Relaxed structures from a DFT study of the perfect 60° dislocation in InP (F-43m)

They can include metastable forms and reference structures, such as a clean host or a free molecule. Learned potentials proposed many of the starting structures, and made any amorphous part.

A clean dipole's atoms and cell (144 In and 144 P atoms), relaxed in r2SCAN:
288
Lattice="19.6858 -20.5361 -0.8979 23.6127 20.5361 0.6513 0 0 8.3535" pbc="T T T"
P 25.79 -0.469 -0.108
P 18.573 -0.442 -0.118
In 13.703 0.264 0.023
P 23.952 -3.847 0.149
In 19.062 -2.971 0.125
P 21.517 -17.537 0.225
In 23.978 -16.655 0.227
P 16.71 -3.866 0.2
In 26.364 -2.991 0.16
In 16.816 -16.698 0.278
P 24.14 -14.086 0.295
In 26.587 -13.258 0.35
In 19.351 -13.246 0.307
P 19.384 -10.687 0.333
P 26.648 -10.669 0.338
In 21.785 -9.82 0.307
P 21.72 -7.257 0.268
P 29.1 -7.192 0.338
In 16.906 -6.415 0.305
In 24.127 -6.411 0.264
P 31.589 -3.572 0.309
P 16.959 -14.145 0.358
In 14.632 -9.888 0.391
In 29.084 -9.807 0.413
P 14.564 -7.361 0.374
In 31.528 -6.229 0.406
P 12.24 -10.715 0.524
In 12.1 -3.226 0.459
In 9.8 -6.589 0.619
In 34.218 -2.894 0.628
P 7.394 -7.332 0.721
P 9.764 -4.099 0.723
In 5.35 -2.919 0.829
P 42.141 -0.471 0.799
In 37.491 0.435 0.836
P 35.016 -0.417 0.913
In 8.733 0.296 0.871
P 11.614 -0.799 0.998
P 6.098 -0.456 1
In 1.29 0.467 1.023
P 38.022 2.955 0.991
In 35.876 7.305 1.109
P 9.229 2.864 1.199
In 33.469 4.067 1.152
P 33.458 6.572 1.208
P 31.111 3.183 1.274
In 31.03 10.69 1.3
P 11.779 6.262 1.417
In 28.677 7.357 1.371
P 14.214 9.83 1.417
P 28.632 9.88 1.395
In 11.769 3.621 1.451
P 26.328 6.425 1.496
In 14.193 7.215 1.491
P 21.5 9.822 1.518
In 16.651 10.675 1.493
In 23.9 10.7 1.487
P 16.731 13.259 1.49
P 23.964 13.255 1.515
In 19.179 14.095 1.534
In 26.361 14.159 1.466
P 26.557 16.706 1.544
In 26.467 3.881 1.558
P 19.133 6.407 1.567
In 21.539 7.263 1.556
P 19.404 16.657 1.596
In 21.864 17.545 1.599
P 16.887 2.968 1.659
P 24.127 2.961 1.671
In 19.289 3.848 1.673
P 29.345 -0.42 1.935
In 24.547 0.43 1.941
P 22.18 -0.456 1.978
In 17.423 0.448 1.992
P 15.106 -0.488 2.095
P 20.287 -3.844 2.233
In 22.674 -2.987 2.208
In 31.444 0.863 2.239
In 20.363 -16.666 2.322
In 20.489 -6.4 2.346
P 27.696 -3.805 2.283
In 15.551 -3.013 2.31
In 30.137 -2.897 2.335
P 17.944 -17.586 2.355
P 20.528 -14.105 2.39
In 15.81 -13.245 2.449
In 22.947 -13.237 2.388
P 22.998 -10.669 2.397
In 18.188 -9.821 2.421
In 25.42 -9.822 2.42
P 18.105 -7.268 2.397
P 25.384 -7.246 2.364
In 27.807 -6.384 2.407
P 15.808 -10.705 2.489
P 30.286 -10.731 2.518
P 32.74 -7.167 2.52
In 13.403 -6.643 2.511
P 13.331 -4.151 2.456
In 11.036 -9.914 2.627
P 11.003 -7.407 2.682
In 35.213 -6.393 2.676
P 35.402 -3.813 2.725
In 6.268 -6.443 2.825
In 8.72 -3.177 2.843
In 37.921 -2.996 2.791
P 6.326 -3.912 2.918
P 38.577 -0.489 2.919
In 41.034 0.423 2.901
In 4.9 0.467 3.045
In 34.068 0.684 3.042
P 2.426 -0.428 3.092
In 36.972 3.923 3.092
P 11.585 -0.924 3.22
P 9.383 -0.696 3.161
P 5.475 2.995 3.205
P 34.578 3.166 3.219
P 37.032 6.451 3.184
In 7.994 3.776 3.269
P 8.101 6.373 3.336
In 32.275 7.374 3.312
In 29.935 4.05 3.374
P 29.883 6.557 3.448
P 32.228 9.884 3.375
In 10.558 7.181 3.481
In 13.005 10.743 3.488
In 27.458 10.73 3.495
P 27.484 13.265 3.548
P 13.143 2.896 3.635
P 15.463 6.385 3.603
P 22.752 6.402 3.649
In 17.888 7.245 3.645
In 25.131 7.286 3.587
P 17.871 9.819 3.59
P 25.08 9.833 3.571
In 20.294 10.672 3.607
P 20.373 13.236 3.62
In 22.792 14.117 3.611
In 25.443 17.594 3.643
P 27.665 3.011 3.654
In 15.585 3.806 3.712
In 22.918 3.85 3.746
P 23.018 16.671 3.677
P 20.539 2.973 3.784
In 13.676 0.407 4.043
In 28.1 0.501 3.982
P 25.783 -0.469 4.061
P 18.614 -0.443 4.12
In 20.978 0.44 4.06
P 23.947 -3.846 4.317
In 19.083 -2.975 4.322
In 26.36 -2.99 4.333
P 21.523 -17.539 4.404
In 16.814 -16.696 4.449
In 23.987 -16.672 4.407
P 21.717 -7.254 4.438
In 24.125 -6.409 4.437
P 16.736 -3.875 4.41
In 12.044 -3.231 4.423
P 16.957 -14.143 4.523
P 24.144 -14.099 4.474
In 26.591 -13.271 4.522
In 19.349 -13.243 4.482
P 19.382 -10.684 4.504
P 26.65 -10.678 4.515
In 21.782 -9.817 4.48
P 29.1 -7.193 4.515
In 16.911 -6.423 4.495
P 31.589 -3.572 4.487
In 14.633 -9.89 4.606
In 29.083 -9.809 4.588
P 14.569 -7.364 4.63
In 31.528 -6.229 4.583
P 12.239 -10.713 4.703
In 9.822 -6.599 4.788
In 34.216 -2.894 4.805
P 7.408 -7.326 4.894
P 9.762 -4.104 4.914
In 5.339 -2.936 5.038
P 42.162 -0.472 4.979
In 37.485 0.436 5.012
P 35.012 -0.416 5.09
P 5.938 -0.429 5.16
In 1.323 0.463 5.201
P 38.022 2.955 5.167
In 8.428 0.355 5.287
In 33.469 4.066 5.33
In 35.875 7.306 5.287
P 9.184 2.881 5.377
P 33.458 6.571 5.386
P 31.111 3.182 5.45
In 28.68 7.36 5.549
In 31.033 10.695 5.479
P 11.77 6.254 5.601
P 14.211 9.825 5.594
P 28.636 9.883 5.572
In 26.353 14.158 5.649
In 11.752 3.608 5.676
In 26.47 3.885 5.735
P 19.128 6.393 5.744
P 26.331 6.429 5.673
In 14.188 7.208 5.674
In 21.533 7.256 5.734
P 21.497 9.816 5.696
In 16.649 10.674 5.671
In 23.897 10.696 5.665
P 16.731 13.258 5.667
P 23.959 13.251 5.694
In 19.18 14.095 5.71
P 26.543 16.705 5.729
P 16.874 2.964 5.838
P 24.13 2.964 5.848
P 19.408 16.657 5.772
In 21.87 17.547 5.773
In 19.286 3.829 5.852
P 29.34 -0.42 6.11
In 17.265 0.423 6.131
In 24.571 0.436 6.124
P 14.872 -0.492 6.207
P 22.215 -0.458 6.164
P 20.308 -3.85 6.42
In 22.691 -2.991 6.39
In 31.441 0.86 6.416
P 17.94 -17.58 6.53
In 20.361 -16.664 6.496
P 25.381 -7.245 6.538
In 20.501 -6.405 6.527
P 27.693 -3.805 6.458
In 15.49 -3.005 6.459
In 30.134 -2.897 6.511
P 20.526 -14.103 6.565
In 15.817 -13.273 6.627
In 22.945 -13.234 6.559
P 22.995 -10.666 6.57
In 18.199 -9.826 6.6
In 25.418 -9.822 6.593
P 18.12 -7.276 6.579
In 27.805 -6.385 6.583
P 13.172 -3.93 6.612
P 15.83 -10.741 6.668
P 30.286 -10.724 6.695
P 32.742 -7.165 6.696
In 13.337 -6.47 6.683
In 11.047 -9.901 6.806
P 10.995 -7.391 6.871
In 35.214 -6.391 6.852
P 35.404 -3.812 6.901
In 6.294 -6.412 6.998
In 8.793 -3.006 7.019
In 37.923 -2.995 6.965
P 6.413 -3.882 7.093
P 9.72 -0.67 7.12
P 38.577 -0.488 7.092
In 41.032 0.427 7.068
In 34.066 0.682 7.22
P 2.432 -0.428 7.293
In 4.913 0.457 7.309
In 36.971 3.919 7.269
P 5.48 2.992 7.397
P 34.577 3.163 7.397
P 37.032 6.445 7.361
In 7.998 3.793 7.467
P 8.101 6.383 7.524
In 32.278 7.381 7.488
In 29.937 4.052 7.55
P 29.887 6.56 7.625
P 32.235 9.892 7.552
In 10.559 7.192 7.661
P 25.086 9.839 7.747
In 13.006 10.746 7.664
In 27.464 10.742 7.671
P 27.507 13.279 7.721
P 13.145 2.79 7.81
P 27.667 3.012 7.83
P 15.457 6.366 7.78
P 22.753 6.402 7.826
In 17.881 7.235 7.819
In 25.133 7.29 7.764
P 17.868 9.811 7.766
In 20.29 10.669 7.783
P 20.369 13.234 7.797
In 22.787 14.114 7.789
In 25.432 17.595 7.828
In 15.55 3.778 7.889
In 22.918 3.848 7.922
P 23.011 16.67 7.857
P 20.538 2.973 7.963
In 20.95 0.434 8.203
In 28.105 0.503 8.164

A clean dipole's atoms and cell (144 In and 144 P atoms), relaxed in r2SCAN:
288
Lattice="19.6803 -20.5311 -0.9544 23.5918 20.5311 0.4182 0 0 8.3535" pbc="T T T"
P 23.941 -3.855 -0.059
In 19.059 -2.982 -0.064
In 26.351 -2.997 -0.054
P 16.718 -3.888 0.043
P 21.72 -7.263 0.128
P 29.098 -7.197 0.14
In 24.125 -6.415 0.095
P 31.581 -3.575 0.094
P 21.523 -17.54 0.219
In 23.982 -16.665 0.211
P 24.145 -14.097 0.23
In 26.592 -13.265 0.234
P 26.651 -10.677 0.196
In 21.786 -9.824 0.205
In 29.086 -9.812 0.219
In 16.916 -6.426 0.212
In 31.524 -6.232 0.194
P 11.425 -0.637 0.241
In 16.816 -16.687 0.279
P 16.958 -14.133 0.345
In 19.353 -13.248 0.27
P 19.387 -10.692 0.267
In 14.632 -9.854 0.404
P 14.559 -7.325 0.415
In 34.208 -2.899 0.411
P 12.253 -10.718 0.542
In 12.068 -3.09 0.459
In 9.834 -6.622 0.648
P 42.142 -0.473 0.585
In 37.476 0.43 0.618
P 35.003 -0.421 0.697
P 7.418 -7.337 0.772
P 9.809 -4.134 0.806
P 38.008 2.95 0.771
In 5.361 -2.94 0.936
In 33.456 4.06 0.942
In 35.865 7.298 0.89
P 33.448 6.566 1.002
P 6.043 -0.454 1.145
In 1.322 0.459 1.11
P 31.098 3.178 1.069
In 31.023 10.679 1.106
In 8.575 0.378 1.167
P 9.218 2.892 1.195
In 28.666 7.347 1.174
P 28.625 9.87 1.206
In 11.8 3.598 1.277
P 11.779 6.246 1.254
P 26.318 6.416 1.302
In 14.193 7.201 1.318
P 14.213 9.818 1.254
P 21.491 9.804 1.339
In 16.65 10.664 1.322
In 23.889 10.685 1.305
P 16.73 13.249 1.324
P 23.955 13.241 1.343
In 26.349 14.144 1.295
P 16.862 2.947 1.441
In 26.453 3.871 1.355
P 19.12 6.381 1.379
In 21.524 7.243 1.367
In 19.177 14.085 1.364
P 19.404 16.648 1.432
P 26.546 16.693 1.391
In 21.863 17.539 1.435
P 14.927 -0.564 1.467
P 24.113 2.952 1.466
In 19.268 3.816 1.47
In 17.268 0.396 1.631
P 22.168 -0.471 1.722
P 29.327 -0.427 1.713
In 24.531 0.419 1.71
P 20.289 -3.857 2.044
In 22.67 -2.997 2.003
In 31.427 0.853 2.022
P 27.686 -3.811 2.071
In 15.508 -3.012 2.113
In 30.126 -2.902 2.119
P 25.382 -7.251 2.195
In 20.496 -6.408 2.21
In 27.804 -6.389 2.211
In 20.363 -16.667 2.312
In 22.948 -13.239 2.319
P 22.999 -10.674 2.295
P 30.285 -10.732 2.321
In 25.421 -9.826 2.277
P 18.118 -7.283 2.3
P 32.736 -7.169 2.306
P 17.944 -17.577 2.358
P 20.531 -14.108 2.352
In 15.815 -13.241 2.444
In 18.198 -9.829 2.359
P 15.816 -10.703 2.481
In 13.37 -6.485 2.516
In 35.208 -6.396 2.455
P 13.228 -3.966 2.526
P 35.396 -3.817 2.506
In 11.058 -9.914 2.647
In 37.914 -3 2.57
P 11.023 -7.408 2.718
P 38.568 -0.493 2.699
In 41.021 0.425 2.68
In 34.052 0.676 2.827
In 6.292 -6.448 2.879
In 8.78 -3.182 2.923
In 36.957 3.915 2.872
P 6.378 -3.913 3.006
P 34.564 3.157 3.008
P 37.019 6.441 2.963
In 32.266 7.369 3.106
P 2.449 -0.435 3.195
In 4.92 0.456 3.228
In 29.922 4.043 3.169
P 29.875 6.55 3.249
P 32.225 9.881 3.178
P 9.529 -0.739 3.287
P 5.484 2.986 3.252
In 7.995 3.789 3.279
P 8.11 6.375 3.282
In 10.575 7.178 3.33
In 13.01 10.736 3.328
In 27.45 10.72 3.307
In 13.562 0.249 3.43
P 13.143 2.832 3.388
P 27.652 3.004 3.449
P 15.457 6.362 3.423
In 25.119 7.273 3.394
P 17.867 9.802 3.416
P 25.073 9.823 3.387
In 20.287 10.658 3.428
P 20.367 13.224 3.45
P 27.486 13.257 3.371
In 22.784 14.105 3.439
In 15.558 3.774 3.498
In 22.901 3.833 3.542
P 22.741 6.388 3.458
In 17.879 7.225 3.458
P 23.011 16.662 3.516
In 25.433 17.582 3.491
P 20.522 2.959 3.577
P 18.548 -0.466 3.762
P 25.766 -0.479 3.833
In 20.92 0.416 3.775
In 28.082 0.492 3.763
P 23.941 -3.855 4.117
In 19.059 -2.982 4.112
In 26.351 -2.997 4.123
P 16.718 -3.888 4.22
P 21.72 -7.263 4.305
P 29.098 -7.197 4.317
In 24.125 -6.415 4.271
P 31.581 -3.575 4.27
P 21.523 -17.54 4.395
In 23.982 -16.665 4.387
P 24.145 -14.097 4.407
In 26.592 -13.265 4.411
In 19.353 -13.248 4.446
P 19.387 -10.692 4.444
P 26.651 -10.677 4.373
In 21.786 -9.824 4.382
In 29.086 -9.812 4.396
In 16.916 -6.426 4.389
In 31.524 -6.232 4.371
P 11.425 -0.637 4.417
In 16.816 -16.687 4.455
P 16.958 -14.133 4.522
In 14.632 -9.854 4.581
P 14.559 -7.325 4.591
In 12.068 -3.09 4.636
In 34.208 -2.899 4.587
P 12.253 -10.718 4.719
In 9.834 -6.622 4.825
P 42.142 -0.473 4.762
In 37.476 0.43 4.794
P 7.418 -7.337 4.949
P 35.003 -0.421 4.874
P 38.008 2.95 4.947
P 9.809 -4.134 4.983
In 5.361 -2.94 5.113
In 33.456 4.06 5.119
In 35.865 7.298 5.067
P 31.098 3.178 5.245
P 33.448 6.566 5.179
P 6.043 -0.454 5.322
In 8.576 0.378 5.344
In 1.322 0.459 5.286
In 31.023 10.679 5.282
P 9.218 2.892 5.372
P 11.779 6.246 5.431
In 28.666 7.347 5.351
P 14.213 9.818 5.431
P 28.625 9.87 5.383
In 11.8 3.598 5.454
In 26.453 3.871 5.532
P 26.318 6.416 5.478
In 14.193 7.201 5.495
In 21.524 7.243 5.544
P 21.491 9.804 5.516
In 16.65 10.664 5.499
In 23.889 10.685 5.482
P 16.73 13.249 5.501
P 23.955 13.241 5.52
In 19.177 14.085 5.541
In 26.349 14.144 5.472
P 14.927 -0.564 5.644
P 16.862 2.947 5.618
P 24.113 2.952 5.643
In 19.268 3.816 5.647
P 19.12 6.381 5.556
P 19.404 16.648 5.609
P 26.546 16.693 5.568
In 21.863 17.539 5.612
In 17.268 0.396 5.808
P 22.168 -0.471 5.898
P 29.327 -0.427 5.89
In 24.531 0.419 5.886
P 20.289 -3.857 6.221
P 27.686 -3.811 6.247
In 22.67 -2.997 6.18
In 31.427 0.853 6.199
In 15.507 -3.012 6.29
In 30.126 -2.902 6.296
P 25.382 -7.251 6.371
In 20.496 -6.408 6.387
In 27.804 -6.389 6.388
P 17.944 -17.577 6.535
In 20.363 -16.667 6.489
P 20.531 -14.108 6.529
In 22.948 -13.239 6.495
P 22.999 -10.674 6.472
P 30.285 -10.732 6.498
In 18.198 -9.829 6.536
In 25.421 -9.826 6.454
P 18.118 -7.283 6.477
P 32.736 -7.169 6.483
In 15.815 -13.241 6.621
In 35.208 -6.396 6.632
P 15.816 -10.703 6.657
In 13.37 -6.486 6.693
P 13.228 -3.966 6.702
P 35.396 -3.817 6.683
In 37.914 -3 6.746
In 11.058 -9.914 6.823
P 11.023 -7.408 6.895
P 38.568 -0.493 6.876
In 41.021 0.425 6.857
In 34.052 0.676 7.004
In 36.957 3.915 7.049
In 6.292 -6.447 7.056
In 8.78 -3.182 7.1
P 37.019 6.441 7.14
P 6.378 -3.913 7.182
P 34.564 3.157 7.185
In 29.922 4.043 7.346
In 32.266 7.369 7.283
P 2.449 -0.435 7.372
In 4.92 0.456 7.405
P 5.484 2.986 7.429
P 29.875 6.55 7.426
P 32.225 9.881 7.354
P 9.529 -0.739 7.463
In 7.995 3.789 7.456
P 8.11 6.375 7.459
In 10.575 7.178 7.507
In 13.01 10.736 7.505
In 27.45 10.72 7.484
P 27.486 13.257 7.548
In 13.562 0.249 7.607
P 13.143 2.832 7.565
P 27.652 3.004 7.626
P 15.457 6.362 7.599
P 22.741 6.388 7.635
In 17.879 7.225 7.635
In 25.119 7.273 7.571
P 17.867 9.802 7.593
P 25.073 9.823 7.563
In 20.287 10.658 7.605
P 20.367 13.224 7.626
In 22.784 14.105 7.616
In 15.558 3.774 7.675
In 22.901 3.833 7.719
P 23.011 16.662 7.693
In 25.433 17.582 7.668
P 20.522 2.959 7.754
P 18.548 -0.466 7.939
In 28.082 0.492 7.94
P 25.766 -0.479 8.01
In 20.92 0.416 7.951
